Relaxed structures from a DFT study of an O vacancy holding one H in amorphous In-Zn oxide (In:Zn = 1:2)

They can include metastable forms and reference structures, such as a clean host or a free molecule. Learned potentials proposed many of the starting structures, and made any amorphous part.

A periodic cell (HIn24O83Zn48, charge +1), relaxed in r2SCAN:
156
Lattice="12.4766 0 0 0 12.4766 0 0 0 12.4766" pbc="T T T"
O 9.531 9.147 0.138
O 8.742 0.598 0.245
O 2.674 9.795 0.24
O 11.253 11.516 0.318
In 6.618 0.014 0.595
In 0.781 10.625 0.604
O 11.92 6.356 0.684
In 7.275 9.193 0.825
O 11.706 2.315 0.994
O 9.191 6.571 0.99
Zn 10.412 5.12 1.096
Zn 9.42 2.331 1.178
O 5.137 9.235 1.21
In 7.332 5.702 1.347
Zn 10.729 7.969 1.342
O 4.52 12.266 1.326
O 1.925 3.762 1.372
O 4.597 3.038 1.565
In 3.63 4.993 1.606
In 9.651 11.669 1.639
O 2.825 7.006 1.664
O 0.081 8.921 1.662
Zn 3.753 10.531 1.752
O 8.088 3.755 1.93
Zn 0.857 7.101 1.856
O 7.755 10.906 1.98
O 5.454 5.88 2.136
In 0.124 3.818 2.323
O 0.92 11.829 2.45
Zn 6.302 2.987 2.472
O 6.752 1.069 2.587
O 9.897 1.076 2.689
In 4.832 7.765 2.659
Zn 2.913 2.46 2.92
O 10.732 4.502 2.947
O 7.037 8.193 2.851
In 11.905 0.616 3.201
Zn 5.166 0.177 3.252
O 10.579 7.935 3.325
O 0.578 5.859 3.353
Zn 11.953 9.515 3.448
O 10.768 11.073 3.412
O 0.89 2.228 3.457
O 3.292 10.129 3.606
Zn 8.827 4.109 3.723
O 3.319 4.279 3.692
Zn 7.178 10.062 3.682
Zn 8.231 1.056 3.794
Zn 8.671 7.662 3.855
Zn 2.165 11.795 3.907
O 3.503 0.856 3.986
O 6.543 3.952 4.164
Zn 2.227 5.728 4.322
In 11.191 6.181 4.35
O 3.74 7.171 4.422
O 5.945 11.238 4.511
O 9.025 5.87 4.643
Zn 2.386 8.625 4.55
Zn 4.896 4.567 4.688
O 8.775 2.625 4.98
O 0.636 9.228 5.011
O 8.459 9.284 4.958
Zn 9.645 10.831 4.992
O 11.734 1.032 5.319
Zn 0.593 2.577 5.326
Zn 4.46 10.335 5.27
H 11.985 3.902 5.447
O 8.514 12.383 5.371
Zn 6.94 2.892 5.733
Zn 9.903 1.359 5.846
O 1.728 11.956 5.873
In 3.743 0.979 6.132
O 5.792 1.444 6.102
O 1.674 5.446 6.11
O 2.24 2.473 6.325
O 11.486 7.027 6.279
O 3.407 9.101 6.315
Zn 8.538 5.351 6.437
Zn 4.374 6.897 6.372
Zn 11.578 8.94 6.364
Zn 12.268 12.062 6.473
O 4.635 4.935 6.587
O 10.848 10.714 6.606
In 6.693 12.071 6.557
Zn 7.757 8.773 6.663
O 4.532 11.572 6.832
Zn 2.851 4.221 6.997
Zn 11.796 4.169 7.047
O 5.965 7.902 7.121
In 1.852 10.267 7.076
O 7.381 3.998 7.302
In 1.02 6.918 7.317
O 8.662 7.108 7.42
O 7.875 10.537 7.543
O 9.985 4.465 7.586
O 9.789 1.082 7.769
Zn 1.457 1.435 7.891
O 0.495 8.85 7.901
Zn 9.555 11.546 7.906
Zn 8.882 2.905 8.075
O 3.076 7.191 8.098
Zn 4.36 8.732 8.125
O 0.046 2.751 8.234
Zn 5.704 4.388 8.222
O 3.288 1.045 8.363
O 0.284 12.406 8.42
O 12.33 5.629 8.48
In 10.306 6.362 8.589
In 7.067 7.125 8.838
O 6.423 12.379 8.832
Zn 11.365 1.298 8.891
O 2.702 4.287 8.991
In 4.302 11.734 8.969
O 2.425 10.463 9.078
Zn 0.79 4.149 9.34
O 5.268 9.795 9.387
Zn 3.564 2.557 9.502
O 5.493 5.953 9.473
O 5.428 3.092 9.642
In 7.295 10.55 9.683
Zn 6.52 1.485 9.837
Zn 1.155 8.864 9.783
O 8.389 2.298 9.869
O 8.539 5.787 9.949
In 3.321 6.167 9.927
O 8.054 8.608 9.908
O 9.371 11.436 9.945
Zn 1.152 11.656 10.073
O 10.852 7.367 10.384
O 11.155 1.427 10.78
O 1.574 7.243 10.783
Zn 9.278 0.796 10.877
In 8.118 4.014 10.949
O 0.12 10.073 10.889
O 4.171 11.792 11.009
O 0.366 4.384 11.185
O 4.226 7.759 11.211
In 10.58 10.24 11.163
Zn 12.341 6.395 11.26
O 3.137 2.221 11.398
In 8.97 7.364 11.397
Zn 5.579 6.359 11.486
In 4.634 9.831 11.503
Zn 11.435 3.173 11.609
O 6.307 1.578 11.772
O 3.69 4.999 11.822
O 6.706 10.659 11.8
In 5.011 3.17 11.933
Zn 2.016 3.702 11.934
O 1.365 12.397 11.887
O 6.544 4.675 12.083
O 9.746 3.831 12.23
Zn 3.277 0.435 12.255
O 7.011 7.359 12.331
Zn 12.199 0.789 12.367
Zn 2.659 7.844 12.39

A periodic cell (HIn24O83Zn48, charge +1), relaxed in HSE06:
156
Lattice="12.4766 0 0 0 12.4766 0 0 0 12.4766" pbc="T T T"
O 9.527 9.137 0.11
O 2.665 9.801 0.244
O 8.735 0.598 0.254
O 11.242 11.514 0.338
In 6.614 0.011 0.599
In 0.778 10.628 0.61
O 11.913 6.352 0.678
In 7.255 9.187 0.82
O 11.708 2.337 0.983
O 9.173 6.565 0.962
Zn 10.4 5.125 1.097
Zn 9.427 2.334 1.177
O 5.126 9.212 1.208
In 7.332 5.692 1.319
Zn 10.727 7.962 1.319
O 4.532 12.254 1.333
O 1.921 3.774 1.383
O 4.604 3.051 1.554
In 3.636 4.988 1.601
O 0.082 8.92 1.64
In 9.641 11.682 1.65
O 2.824 6.989 1.65
Zn 3.758 10.52 1.748
Zn 0.851 7.088 1.847
O 8.094 3.769 1.931
O 7.762 10.89 1.964
O 5.463 5.875 2.11
In 0.124 3.805 2.329
Zn 6.309 2.983 2.469
O 0.898 11.823 2.468
O 6.758 1.063 2.586
In 4.845 7.742 2.646
O 9.911 1.072 2.689
O 7.029 8.195 2.844
Zn 2.909 2.472 2.937
O 10.747 4.506 2.941
In 11.895 0.595 3.228
Zn 5.168 0.171 3.255
O 0.575 5.852 3.349
O 10.571 7.927 3.3
Zn 11.946 9.515 3.419
O 10.747 11.069 3.413
O 0.874 2.217 3.453
O 3.297 10.168 3.613
Zn 8.836 4.109 3.726
O 3.328 4.29 3.681
Zn 7.179 10.058 3.675
Zn 8.237 1.056 3.798
Zn 8.67 7.661 3.852
Zn 2.159 11.81 3.922
O 3.51 0.865 4.007
O 6.536 3.937 4.164
Zn 2.231 5.738 4.305
In 11.195 6.192 4.327
O 3.751 7.192 4.401
Zn 2.402 8.656 4.539
O 5.958 11.237 4.522
O 9.036 5.868 4.644
Zn 4.9 4.573 4.689
O 8.783 2.62 4.979
O 0.632 9.218 4.973
O 8.45 9.276 4.961
Zn 9.639 10.822 5.007
O 11.734 1.018 5.328
Zn 0.601 2.554 5.329
Zn 4.457 10.355 5.271
O 8.511 12.38 5.38
H 12.009 3.909 5.45
Zn 6.949 2.894 5.733
Zn 9.9 1.347 5.856
O 1.711 11.931 5.896
In 3.769 0.993 6.145
O 5.808 1.438 6.117
O 1.719 5.479 6.105
O 11.511 7.018 6.242
O 2.258 2.465 6.321
Zn 11.614 8.936 6.343
O 3.419 9.103 6.315
Zn 8.555 5.357 6.443
Zn 4.359 6.9 6.375
Zn 12.26 12.042 6.489
O 4.641 4.938 6.583
O 10.84 10.698 6.616
In 6.691 12.068 6.561
Zn 7.763 8.774 6.675
O 4.528 11.586 6.837
Zn 2.854 4.226 6.995
Zn 11.785 4.175 7.057
O 5.972 7.894 7.133
In 1.886 10.262 7.093
O 7.383 4.002 7.3
In 1.015 6.913 7.307
O 8.673 7.104 7.44
O 7.863 10.546 7.55
O 9.981 4.463 7.612
O 9.791 1.088 7.782
Zn 1.467 1.42 7.88
O 0.521 8.847 7.879
Zn 9.549 11.544 7.918
Zn 8.868 2.903 8.086
O 3.072 7.199 8.105
Zn 4.379 8.724 8.132
O 0.064 2.753 8.224
Zn 5.707 4.393 8.225
O 3.299 1.052 8.368
O 0.284 12.414 8.429
O 12.325 5.64 8.466
In 10.293 6.34 8.614
In 7.067 7.121 8.836
O 6.417 12.375 8.844
Zn 11.38 1.312 8.892
O 2.708 4.301 8.99
In 4.303 11.741 8.973
O 2.422 10.471 9.083
Zn 0.796 4.163 9.325
O 5.261 9.812 9.39
Zn 3.563 2.568 9.512
O 5.492 5.965 9.469
O 5.424 3.095 9.647
In 7.282 10.549 9.687
Zn 6.513 1.489 9.846
Zn 1.137 8.865 9.781
O 8.376 2.31 9.885
In 3.322 6.179 9.922
O 8.027 8.607 9.904
O 8.522 5.789 9.955
O 9.357 11.429 9.96
Zn 1.141 11.648 10.082
O 10.835 7.326 10.385
O 11.151 1.426 10.782
O 1.575 7.244 10.777
Zn 9.276 0.803 10.883
O 0.092 10.074 10.885
In 8.128 4.024 10.953
O 4.151 11.778 11.004
O 0.374 4.373 11.17
O 4.225 7.773 11.195
In 10.569 10.27 11.185
Zn 12.347 6.387 11.26
O 3.142 2.23 11.407
In 8.956 7.375 11.386
Zn 5.572 6.356 11.482
In 4.628 9.835 11.497
Zn 11.436 3.176 11.609
O 6.278 1.558 11.779
O 3.704 5.008 11.818
O 6.689 10.653 11.806
In 5.014 3.169 11.933
Zn 2.024 3.717 11.946
O 1.352 12.389 11.903
O 6.551 4.662 12.072
Zn 3.276 0.434 12.245
O 9.744 3.832 12.223
O 7.005 7.361 12.327
Zn 12.184 0.787 12.377
Zn 2.673 7.85 12.385

A periodic cell (HIn24O83Zn48, net moment 1 μB), relaxed in r2SCAN:
156
Lattice="12.4766 0 0 0 12.4766 0 0 0 12.4766" pbc="T T T"
O 9.505 9.243 0.193
O 11.319 11.388 0.24
O 2.877 9.712 0.29
O 11.954 6.486 0.496
In 0.885 10.521 0.621
In 6.565 12.394 0.591
O 9.288 6.519 0.843
O 11.945 2.051 0.93
Zn 10.607 5.168 0.897
In 7.104 9.123 0.853
O 1.632 4.372 1.049
Zn 10.768 7.992 1.281
O 4.486 12.15 1.331
Zn 9.496 2.65 1.397
In 7.394 5.786 1.441
In 9.549 11.466 1.367
O 4.433 3.001 1.645
In 3.488 4.992 1.64
O 0.18 8.843 1.665
Zn 0.876 6.915 1.808
O 2.841 7.058 1.812
O 5.359 5.784 1.891
Zn 3.787 10.383 1.893
O 7.632 10.829 1.958
O 7.988 3.862 2.098
O 5.381 9.312 2.199
O 9.736 1.007 2.347
In 0.191 3.69 2.277
O 6.699 1.11 2.52
O 10.646 4.012 2.468
Zn 6.219 3.05 2.552
O 0.774 11.64 2.567
In 11.808 0.668 2.732
O 7.264 7.571 2.707
In 4.949 7.471 2.97
Zn 3.074 2.428 3.059
Zn 5.196 0.121 3.209
O 1.096 2.082 3.247
Zn 11.933 9.754 3.225
O 10.529 11.077 3.225
O 0.347 5.629 3.272
O 10.626 8.038 3.279
Zn 6.885 9.97 3.57
Zn 8.249 1.068 3.653
Zn 9.121 4.167 3.725
O 3.063 4.32 3.72
O 3.055 10.207 3.712
Zn 8.793 7.607 3.84
Zn 2.099 11.957 3.945
O 3.598 0.817 4.052
O 6.266 3.947 4.253
In 11.514 6.643 4.543
O 5.852 11.242 4.545
Zn 1.889 5.578 4.571
Zn 4.694 4.78 4.717
O 9.447 5.86 4.717
O 4.167 6.755 4.723
Zn 1.989 8.927 4.701
O 8.213 9.229 4.821
Zn 9.457 10.754 4.814
O 11.654 0.925 4.89
O 8.826 2.637 4.878
O 0.225 9.855 5.031
Zn 0.663 2.293 5.125
H 11.881 3.482 5.171
O 1.106 7.31 5.185
O 8.5 12.406 5.239
Zn 4.269 10.441 5.299
Zn 12.152 11.683 5.53
Zn 9.938 1.295 5.74
Zn 7.04 3.015 5.707
O 1.611 12.167 5.97
In 3.969 1.16 6.135
O 5.998 1.515 6.242
O 2.301 2.438 6.161
O 1.184 5.028 6.449
Zn 11.537 9.044 6.437
O 3.086 9.353 6.379
In 6.758 12.053 6.449
Zn 8.789 5.358 6.479
O 10.645 10.761 6.483
Zn 4.615 6.719 6.618
Zn 7.723 8.798 6.633
Zn 11.929 3.953 6.739
O 4.582 4.722 6.755
O 4.598 11.685 6.818
Zn 2.78 4.098 7.093
O 5.995 7.951 7.202
O 7.582 4.049 7.333
In 1.216 6.96 7.308
O 8.773 7.147 7.428
In 1.617 10.585 7.376
O 7.849 10.554 7.503
Zn 1.513 1.214 7.615
O 10.284 4.522 7.605
O 9.948 1.096 7.69
O 0.383 8.851 7.875
Zn 9.563 11.553 7.874
O 3.187 7.131 8.048
Zn 4.154 8.933 8.039
O 0.14 2.629 8.082
Zn 9.104 2.913 8.079
Zn 5.821 4.277 8.243
O 3.384 1.161 8.29
In 10.363 6.457 8.721
O 0.667 12.204 8.651
Zn 11.608 1.06 8.779
O 12.422 6.07 8.811
In 7.095 7.12 8.841
In 4.517 11.936 8.893
O 6.589 12.424 8.944
Zn 0.617 4.202 9.119
O 2.607 4.291 9.088
O 5.3 9.923 9.243
O 2.584 10.04 9.157
O 5.586 5.89 9.487
Zn 3.525 2.582 9.555
O 5.423 3.073 9.688
In 7.337 10.547 9.713
Zn 1.172 8.746 9.803
O 9.486 11.276 9.85
Zn 6.6 1.552 9.931
O 8.465 2.318 9.857
In 3.402 6.142 9.914
O 8.007 8.607 9.925
O 8.691 5.827 9.983
Zn 1.656 11.571 10.296
O 10.821 7.762 10.429
O 11.196 1.307 10.646
Zn 9.338 0.682 10.761
O 1.705 7.187 10.841
O 3.736 11.844 10.789
In 8.216 4.041 10.954
O 0.229 4.316 11.001
O 0.33 10.026 10.958
In 10.738 10.021 11.044
Zn 12.405 6.404 11.077
O 4.304 7.763 11.211
In 4.403 9.872 11.193
In 8.944 7.453 11.441
O 3.105 2.272 11.454
Zn 11.478 2.994 11.589
Zn 5.573 6.255 11.571
O 6.052 1.447 11.798
Zn 1.955 3.79 11.756
O 3.796 5.03 11.803
O 6.373 10.506 11.825
In 5.009 3.203 11.993
Zn 12.226 0.577 12.144
O 6.646 4.602 12.118
O 1.5 12.326 12.13
O 9.811 3.711 12.224
O 6.984 7.344 12.325
O 8.547 0.097 12.365
Zn 3.37 0.51 12.356
Zn 2.784 7.738 12.471

A periodic cell (HIn24O83Zn48, net moment 1 μB), relaxed in HSE06:
156
Lattice="12.4766 0 0 0 12.4766 0 0 0 12.4766" pbc="T T T"
O 9.474 9.257 0.163
O 11.303 11.379 0.223
O 2.889 9.723 0.292
O 11.948 6.46 0.475
In 0.884 10.528 0.614
In 6.573 12.456 0.59
In 7.104 9.257 0.698
O 9.281 6.534 0.834
O 11.882 2.04 0.938
Zn 10.582 5.169 0.871
O 1.785 3.996 1.159
Zn 10.72 7.991 1.28
O 4.517 12.105 1.316
Zn 9.537 2.641 1.383
In 9.563 11.503 1.364
In 7.422 5.745 1.456
O 4.489 3.075 1.649
O 5.293 5.98 1.579
O 0.111 8.872 1.625
In 3.464 5.037 1.67
O 2.701 7.006 1.73
Zn 0.794 6.967 1.821
Zn 3.883 10.29 1.889
O 7.649 10.843 1.913
O 8.014 3.837 2.093
O 5.516 9.224 2.225
In 0.164 3.683 2.272
O 9.746 1.004 2.363
O 6.699 1.098 2.528
O 10.646 4.031 2.453
O 0.751 11.647 2.55
Zn 6.245 3.035 2.556
In 11.804 0.672 2.759
Zn 3.009 2.467 2.962
O 7.277 7.168 2.996
In 5.195 7.385 3.075
Zn 5.165 0.139 3.192
Zn 11.903 9.754 3.215
O 10.498 11.066 3.217
O 1.035 2.078 3.266
O 0.347 5.612 3.26
O 10.633 8.002 3.291
Zn 6.921 10.032 3.543
Zn 8.255 1.07 3.655
Zn 9.139 4.164 3.734
O 3.074 4.333 3.728
O 3.075 10.201 3.684
Zn 8.837 7.569 3.947
Zn 2.106 11.947 3.903
O 3.564 0.856 4.003
O 6.279 3.999 4.222
In 11.544 6.62 4.546
O 5.844 11.257 4.525
Zn 1.874 5.567 4.571
O 4.214 6.741 4.716
Zn 1.996 8.931 4.706
Zn 4.677 4.727 4.76
O 9.545 5.809 4.788
O 8.197 9.235 4.808
Zn 9.462 10.754 4.829
O 11.641 0.901 4.906
O 8.817 2.629 4.875
O 0.224 9.844 5.001
Zn 0.645 2.279 5.142
H 11.844 3.462 5.221
O 1.107 7.3 5.192
O 8.493 12.402 5.242
Zn 4.261 10.455 5.282
Zn 12.171 11.668 5.538
Zn 9.929 1.293 5.747
Zn 7.025 3.03 5.679
O 1.629 12.133 5.956
In 3.943 1.155 6.091
O 5.966 1.513 6.155
O 2.286 2.424 6.167
Zn 11.559 9.044 6.426
O 3.093 9.363 6.37
In 6.738 12.071 6.409
O 1.174 5.031 6.458
Zn 8.804 5.354 6.526
O 10.651 10.75 6.485
Zn 4.622 6.699 6.628
Zn 7.697 8.804 6.632
Zn 11.921 3.963 6.793
O 4.566 4.702 6.757
O 4.595 11.704 6.798
Zn 2.761 4.085 7.108
O 5.987 7.955 7.212
O 7.576 4.027 7.317
In 1.217 6.95 7.318
In 1.642 10.583 7.379
O 8.751 7.149 7.464
O 7.825 10.58 7.478
Zn 1.535 1.225 7.646
O 9.951 1.099 7.699
O 10.276 4.52 7.67
O 0.408 8.852 7.852
Zn 9.556 11.556 7.862
O 3.183 7.124 8.039
Zn 4.155 8.928 8.024
O 0.163 2.642 8.119
Zn 9.089 2.911 8.098
Zn 5.829 4.29 8.248
O 3.413 1.183 8.269
O 0.678 12.204 8.632
In 10.346 6.461 8.743
Zn 11.618 1.076 8.782
O 12.402 6.073 8.816
In 7.064 7.136 8.873
In 4.527 11.964 8.868
O 6.58 12.449 8.941
O 2.626 4.297 9.092
Zn 0.647 4.22 9.159
O 2.583 10.031 9.158
O 5.285 9.955 9.217
O 5.578 5.891 9.452
Zn 3.558 2.591 9.559
O 5.444 3.088 9.697
In 7.319 10.566 9.666
Zn 1.161 8.753 9.792
O 9.473 11.266 9.843
O 8.463 2.34 9.88
In 3.465 6.143 9.906
Zn 6.606 1.567 9.952
O 8.684 5.841 10.003
O 7.946 8.626 9.954
Zn 1.639 11.572 10.288
O 10.791 7.785 10.42
O 11.204 1.3 10.648
O 3.713 11.854 10.744
Zn 9.346 0.681 10.757
O 1.721 7.187 10.794
In 8.197 4.062 10.96
O 0.266 4.303 11.045
O 0.315 10.027 10.954
In 10.727 10.024 11.041
Zn 12.433 6.404 11.07
In 4.361 9.895 11.142
O 4.312 7.794 11.207
O 3.157 2.256 11.448
In 8.928 7.46 11.436
Zn 11.472 2.992 11.576
O 6.075 1.505 11.821
Zn 1.992 3.774 11.772
O 3.745 5.032 11.789
O 6.327 10.592 11.761
Zn 5.466 6.331 11.88
In 5.011 3.244 12.001
O 6.65 4.64 12.121
O 1.492 12.321 12.128
Zn 12.216 0.574 12.167
O 9.806 3.721 12.199
Zn 3.376 0.487 12.336
O 8.55 0.122 12.374
O 7.019 7.409 12.393
Zn 2.759 7.748 12.442

A periodic cell (HIn24O83Zn48, charge -1), relaxed in r2SCAN:
156
Lattice="12.4766 0 0 0 12.4766 0 0 0 12.4766" pbc="T T T"
Zn 2.736 7.747 0.012
O 9.507 9.238 0.184
O 11.327 11.384 0.231
O 2.884 9.721 0.315
O 11.974 6.468 0.493
In 0.891 10.53 0.639
In 6.582 12.399 0.587
O 9.302 6.489 0.776
In 7.169 9.123 0.841
O 11.938 2.047 0.94
Zn 10.623 5.147 0.869
O 1.653 4.268 1.121
Zn 10.753 7.964 1.277
O 4.499 12.16 1.33
Zn 9.487 2.618 1.372
In 7.422 5.757 1.385
In 9.58 11.47 1.376
O 4.434 3.043 1.652
In 3.471 5.034 1.66
O 5.337 5.905 1.656
O 0.163 8.854 1.665
O 2.767 7.054 1.817
Zn 0.814 6.934 1.902
Zn 3.819 10.383 1.899
O 7.667 10.84 1.952
O 7.968 3.835 2.063
O 5.437 9.337 2.194
In 0.145 3.721 2.33
O 9.746 0.994 2.36
O 10.599 3.989 2.438
O 6.708 1.098 2.518
Zn 6.215 3.026 2.535
O 0.805 11.679 2.55
O 7.31 7.529 2.643
In 11.824 0.676 2.742
In 5.096 7.474 2.956
Zn 3.044 2.468 3.052
Zn 5.176 0.151 3.206
O 10.606 8.005 3.247
O 10.548 11.057 3.244
O 1.073 2.111 3.28
Zn 11.902 9.679 3.264
O 0.225 5.658 3.352
Zn 6.9 10.042 3.568
Zn 8.253 1.047 3.657
Zn 9.086 4.167 3.707
O 3.071 4.356 3.737
O 3.096 10.255 3.712
Zn 8.785 7.586 3.852
Zn 2.104 11.974 3.952
O 3.593 0.862 4.051
O 6.254 3.941 4.223
O 5.861 11.294 4.547
Zn 1.807 5.514 4.572
Zn 4.705 4.791 4.744
O 9.33 5.834 4.697
In 11.451 6.739 4.734
O 4.419 6.774 4.714
Zn 2.077 8.929 4.67
O 8.178 9.218 4.808
Zn 9.467 10.717 4.832
O 11.654 0.88 4.904
O 8.818 2.618 4.864
O 0.275 9.813 5.035
Zn 0.646 2.261 5.165
H 11.841 3.418 5.197
O 1.366 7.286 5.178
O 8.512 12.382 5.241
Zn 4.303 10.465 5.31
Zn 12.148 11.62 5.508
Zn 9.94 1.284 5.735
Zn 7.038 3.027 5.687
O 1.612 12.177 5.963
In 3.967 1.17 6.145
O 5.997 1.534 6.24
O 2.295 2.44 6.178
Zn 11.512 8.885 6.389
O 3.134 9.388 6.387
O 1.132 5.007 6.468
Zn 8.739 5.358 6.47
O 10.672 10.672 6.481
In 6.771 12.081 6.473
Zn 4.608 6.741 6.633
Zn 7.71 8.789 6.636
Zn 11.898 3.948 6.746
O 4.559 4.735 6.765
O 4.622 11.71 6.827
Zn 2.755 4.114 7.097
O 5.975 7.982 7.242
O 7.552 4.033 7.335
In 1.204 6.969 7.276
In 1.595 10.57 7.341
O 8.706 7.134 7.428
O 7.856 10.557 7.496
Zn 1.503 1.208 7.628
O 10.251 4.516 7.594
O 9.941 1.076 7.684
O 0.404 8.863 7.878
Zn 9.605 11.505 7.858
Zn 4.162 8.943 8.044
O 0.128 2.628 8.099
Zn 9.092 2.905 8.064
O 3.175 7.141 8.056
O 3.372 1.151 8.305
Zn 5.8 4.284 8.253
In 10.369 6.492 8.65
O 0.648 12.201 8.646
Zn 11.597 1.053 8.778
O 12.419 6.073 8.826
In 7.067 7.124 8.87
In 4.486 11.907 8.902
O 6.569 12.422 8.944
Zn 0.61 4.21 9.123
O 2.601 4.293 9.089
O 2.598 10.101 9.133
O 5.305 9.913 9.274
O 5.568 5.885 9.508
Zn 3.504 2.582 9.561
O 5.405 3.064 9.687
In 7.342 10.555 9.701
O 8.454 2.308 9.842
Zn 1.187 8.76 9.772
O 9.5 11.278 9.844
Zn 6.585 1.549 9.933
In 3.401 6.148 9.92
O 8.032 8.623 9.892
O 8.712 5.829 9.953
Zn 1.647 11.566 10.289
O 10.831 7.786 10.399
O 11.198 1.306 10.648
Zn 9.34 0.685 10.753
O 1.704 7.209 10.833
O 3.765 11.838 10.82
In 8.224 4.049 10.919
O 0.242 4.313 11.017
O 0.35 10.019 10.965
In 10.755 10.016 11.034
Zn 12.405 6.42 11.06
O 4.286 7.769 11.249
In 4.428 9.871 11.231
In 8.963 7.454 11.398
O 3.105 2.267 11.464
Zn 11.489 2.991 11.593
Zn 5.52 6.275 11.685
O 6.073 1.47 11.812
Zn 1.951 3.788 11.79
O 3.748 5.019 11.801
O 6.405 10.515 11.831
In 5.001 3.215 11.991
O 6.649 4.601 12.08
O 1.5 12.328 12.116
Zn 12.229 0.582 12.151
O 9.803 3.689 12.202
O 7.013 7.369 12.271
O 8.571 0.121 12.378
Zn 3.367 0.508 12.362

A periodic cell (HIn24O83Zn48, charge -1), relaxed in HSE06:
156
Lattice="12.4766 0 0 0 12.4766 0 0 0 12.4766" pbc="T T T"
O 9.498 9.223 0.155
O 11.308 11.375 0.229
O 2.882 9.728 0.307
O 11.964 6.452 0.497
In 0.882 10.529 0.636
In 6.577 12.4 0.584
O 9.284 6.476 0.728
In 7.157 9.134 0.819
O 11.941 2.044 0.944
Zn 10.601 5.144 0.868
O 1.694 4.193 1.161
Zn 10.735 7.953 1.255
O 4.509 12.142 1.327
Zn 9.497 2.627 1.377
In 7.42 5.756 1.356
In 9.575 11.491 1.376
O 5.337 5.926 1.645
O 0.142 8.865 1.642
O 4.447 3.074 1.653
In 3.474 5.057 1.67
O 2.718 7.031 1.773
Zn 0.787 6.943 1.909
Zn 3.836 10.352 1.896
O 7.672 10.83 1.927
O 7.975 3.854 2.056
O 5.459 9.312 2.209
In 0.146 3.729 2.333
O 9.759 0.994 2.356
O 10.61 3.991 2.438
O 6.711 1.094 2.514
Zn 6.226 3.029 2.535
O 0.797 11.704 2.532
O 7.346 7.501 2.626
In 11.829 0.691 2.743
Zn 3.033 2.497 3.047
In 5.206 7.453 2.989
Zn 5.165 0.162 3.195
O 10.605 7.972 3.23
Zn 11.862 9.66 3.245
O 10.519 11.043 3.23
O 1.058 2.129 3.289
O 0.214 5.653 3.364
Zn 6.91 10.069 3.556
Zn 8.26 1.049 3.651
Zn 9.085 4.163 3.708
O 3.086 4.379 3.743
O 3.099 10.271 3.709
Zn 8.791 7.583 3.863
Zn 2.102 11.981 3.939
O 3.589 0.882 4.051
O 6.259 3.933 4.225
O 5.859 11.302 4.542
Zn 1.793 5.51 4.576
O 9.325 5.824 4.706
In 11.432 6.72 4.733
O 4.502 6.781 4.721
Zn 2.072 8.952 4.689
Zn 4.718 4.794 4.755
O 8.163 9.214 4.807
Zn 9.463 10.713 4.836
O 11.652 0.866 4.891
O 8.82 2.61 4.861
O 0.262 9.805 4.994
Zn 0.647 2.242 5.174
H 11.825 3.399 5.224
O 1.42 7.284 5.193
O 8.509 12.379 5.236
Zn 4.288 10.491 5.308
Zn 12.15 11.607 5.5
Zn 9.943 1.276 5.733
Zn 7.041 3.021 5.688
O 1.6 12.152 5.967
In 3.975 1.174 6.141
O 5.996 1.525 6.237
O 2.303 2.422 6.186
Zn 11.532 8.891 6.369
O 3.135 9.416 6.4
In 6.765 12.08 6.441
O 1.137 5.002 6.474
Zn 8.748 5.361 6.488
O 10.668 10.667 6.476
Zn 4.607 6.742 6.646
Zn 7.697 8.799 6.642
Zn 11.902 3.958 6.775
O 4.556 4.734 6.769
O 4.631 11.728 6.83
Zn 2.754 4.105 7.102
O 7.551 4.028 7.332
In 1.204 6.964 7.265
O 5.979 7.981 7.259
O 8.717 7.136 7.448
In 1.603 10.573 7.363
O 7.837 10.58 7.489
Zn 1.525 1.205 7.648
O 10.246 4.515 7.618
O 9.949 1.079 7.686
O 0.412 8.86 7.855
Zn 9.595 11.507 7.853
O 0.15 2.631 8.114
Zn 9.082 2.904 8.078
O 3.168 7.139 8.056
Zn 4.146 8.948 8.058
O 3.395 1.161 8.306
Zn 5.8 4.285 8.259
O 0.66 12.199 8.646
In 10.364 6.476 8.667
Zn 11.61 1.067 8.784
O 12.408 6.072 8.806
In 7.067 7.123 8.866
In 4.515 11.934 8.901
O 6.576 12.428 8.986
Zn 0.631 4.222 9.14
O 2.615 4.297 9.095
O 2.582 10.075 9.147
O 5.294 9.941 9.268
O 5.568 5.899 9.501
Zn 3.521 2.588 9.576
O 5.415 3.072 9.701
In 7.33 10.556 9.694
Zn 1.161 8.754 9.768
O 9.493 11.26 9.844
O 8.456 2.325 9.864
In 3.401 6.154 9.914
O 8 8.627 9.888
Zn 6.594 1.562 9.969
O 8.703 5.828 9.957
Zn 1.647 11.55 10.291
O 10.814 7.775 10.388
O 11.202 1.296 10.654
Zn 9.346 0.673 10.755
O 1.698 7.197 10.814
O 3.753 11.834 10.795
In 8.233 4.061 10.932
O 0.254 4.304 11.03
O 0.324 10.01 10.967
In 10.743 10.016 11.04
Zn 12.407 6.412 11.071
O 4.277 7.784 11.222
In 4.415 9.88 11.214
In 8.945 7.465 11.379
O 3.12 2.27 11.473
Zn 11.494 2.98 11.596
Zn 5.512 6.288 11.679
O 6.055 1.477 11.838
Zn 1.967 3.795 11.81
O 3.752 5.029 11.796
O 6.383 10.516 11.828
In 4.999 3.227 12.004
O 6.652 4.603 12.072
O 1.493 12.311 12.114
Zn 12.222 0.569 12.165
O 9.808 3.682 12.195
Zn 3.367 0.495 12.348
O 7.005 7.384 12.267
O 8.559 0.119 12.379
Zn 2.736 7.752 12.469
